Relaxed structures from a DFT study of CCHC adsorbed on Al-terminated Al3Ta(110)

They can include metastable forms and reference structures, such as a clean host or a free molecule. Learned potentials proposed many of the starting structures, and made any amorphous part.

A slab (Al66C3HTa18), relaxed in rev-vdW-DF2 with the first 48 atoms held:
88
Lattice="10.8783 0 0 -2.7196 12.8247 0 0 0 25" pbc="T T F"
Al 1.36 2.138 6
Al 4.079 2.138 6
Al 6.799 2.138 6
Al 9.518 2.138 6
Al -1.36 6.412 6
Al 1.36 6.412 6
Al 4.079 6.412 6
Al 6.799 6.412 6
Al -1.36 10.687 6
Al 1.36 10.687 6
Al 4.079 10.687 6
Al 6.799 10.687 6
Al 0 0 7.36
Ta 2.72 0 7.36
Al 5.439 0 7.36
Ta 8.159 0 7.36
Ta 0 4.275 7.36
Al 2.72 4.275 7.36
Ta 5.439 4.275 7.36
Al 8.159 4.275 7.36
Al 0 8.55 7.36
Ta 2.72 8.55 7.36
Al 5.439 8.55 7.36
Ta 8.159 8.55 7.36
Al 1.36 2.138 8.72
Al 4.079 2.138 8.72
Al 6.799 2.138 8.72
Al 9.518 2.138 8.72
Al -1.36 6.412 8.72
Al 1.36 6.412 8.72
Al 4.079 6.412 8.72
Al 6.799 6.412 8.72
Al -1.36 10.687 8.72
Al 1.36 10.687 8.72
Al 4.079 10.687 8.72
Al 6.799 10.687 8.72
Ta 0 0 10.079
Al 2.72 0 10.079
Ta 5.439 0 10.079
Al 8.159 0 10.079
Al 0 4.275 10.079
Ta 2.72 4.275 10.079
Al 5.439 4.275 10.079
Ta 8.159 4.275 10.079
Ta 0 8.55 10.079
Al 2.72 8.55 10.079
Ta 5.439 8.55 10.079
Al 8.159 8.55 10.079
Al 1.357 2.141 11.412
Al 4.079 2.137 11.411
Al 6.801 2.134 11.412
Al 9.518 2.137 11.414
Al -1.355 6.406 11.404
Al 6.794 6.406 11.406
Al -1.356 10.693 11.406
Al 6.794 10.694 11.404
Al 1.365 6.421 11.45
Al 4.072 6.42 11.451
Al 1.366 10.68 11.451
Al 4.073 10.679 11.45
Ta 2.717 0.006 12.797
Ta -0.003 4.281 12.788
Ta 5.44 4.27 12.797
Ta 2.719 8.55 12.795
Ta 8.158 8.55 12.765
Ta 5.441 12.818 12.788
Al 5.458 8.547 12.943
Al -0.02 8.553 12.943
Al -0.001 0.004 13.002
Al 2.718 4.282 12.956
Al 8.159 4.271 13.002
Al 2.72 12.818 12.956
Al 9.517 2.137 14.049
Al 6.833 6.418 14.046
Al 9.483 6.419 14.043
Al -1.396 10.681 14.046
Al 6.832 10.681 14.043
Al 1.354 2.137 14.058
Al 4.079 2.138 14.064
Al 6.802 2.138 14.058
Al 1.267 6.369 14.158
Al 4.169 6.368 14.16
Al 1.267 10.733 14.16
Al 4.169 10.73 14.157
C 2.717 7.394 14.955
C 2.719 9.705 14.955
C 2.715 8.55 15.754
H 2.71 8.55 16.858

A slab (Al66C3HTa18), relaxed in rev-vdW-DF2 with the first 48 atoms held:
88
Lattice="10.8783 0 0 -2.7196 12.8247 0 0 0 25" pbc="T T F"
Al 1.36 2.138 6
Al 4.079 2.138 6
Al 6.799 2.138 6
Al 9.518 2.138 6
Al -1.36 6.412 6
Al 1.36 6.412 6
Al 4.079 6.412 6
Al 6.799 6.412 6
Al -1.36 10.687 6
Al 1.36 10.687 6
Al 4.079 10.687 6
Al 6.799 10.687 6
Al 0 0 7.36
Ta 2.72 0 7.36
Al 5.439 0 7.36
Ta 8.159 0 7.36
Ta 0 4.275 7.36
Al 2.72 4.275 7.36
Ta 5.439 4.275 7.36
Al 8.159 4.275 7.36
Al 0 8.55 7.36
Ta 2.72 8.55 7.36
Al 5.439 8.55 7.36
Ta 8.159 8.55 7.36
Al 1.36 2.138 8.72
Al 4.079 2.138 8.72
Al 6.799 2.138 8.72
Al 9.518 2.138 8.72
Al -1.36 6.412 8.72
Al 1.36 6.412 8.72
Al 4.079 6.412 8.72
Al 6.799 6.412 8.72
Al -1.36 10.687 8.72
Al 1.36 10.687 8.72
Al 4.079 10.687 8.72
Al 6.799 10.687 8.72
Ta 0 0 10.079
Al 2.72 0 10.079
Ta 5.439 0 10.079
Al 8.159 0 10.079
Al 0 4.275 10.079
Ta 2.72 4.275 10.079
Al 5.439 4.275 10.079
Ta 8.159 4.275 10.079
Ta 0 8.55 10.079
Al 2.72 8.55 10.079
Ta 5.439 8.55 10.079
Al 8.159 8.55 10.079
Al 1.353 2.143 11.398
Al 4.083 2.142 11.401
Al -1.357 6.41 11.408
Al 1.36 6.417 11.412
Al 4.074 6.414 11.414
Al 6.795 6.408 11.41
Al -1.366 10.682 11.4
Al 1.364 10.684 11.399
Al 6.802 2.12 11.461
Al 9.52 2.116 11.47
Al 4.082 10.704 11.461
Al 6.8 10.707 11.472
Ta 2.707 0.001 12.746
Ta 0.004 4.285 12.774
Ta 5.433 4.273 12.798
Ta 8.161 8.527 12.781
Ta 2.714 8.564 12.79
Al 5.392 0.002 12.918
Ta 8.156 0 12.905
Al 8.153 4.281 12.94
Al 5.431 8.539 12.942
Al 2.716 4.282 12.999
Al -0.002 8.548 12.997
Al -2.699 12.822 12.965
Al 1.379 2.127 14.033
Al 4.018 2.126 14.039
Al 1.364 6.419 14.047
Al -1.34 10.698 14.036
Al 1.299 10.7 14.037
Al -1.352 6.415 14.052
Al 4.073 6.41 14.064
Al 6.795 6.406 14.066
Al 6.648 2.145 14.168
Al 9.629 2.295 14.184
Al 6.912 10.525 14.188
Al 3.93 10.682 14.166
C 8.153 1.264 14.97
C 5.437 11.558 14.971
C 8.647 0 15.379
H 9.657 0.001 15.844
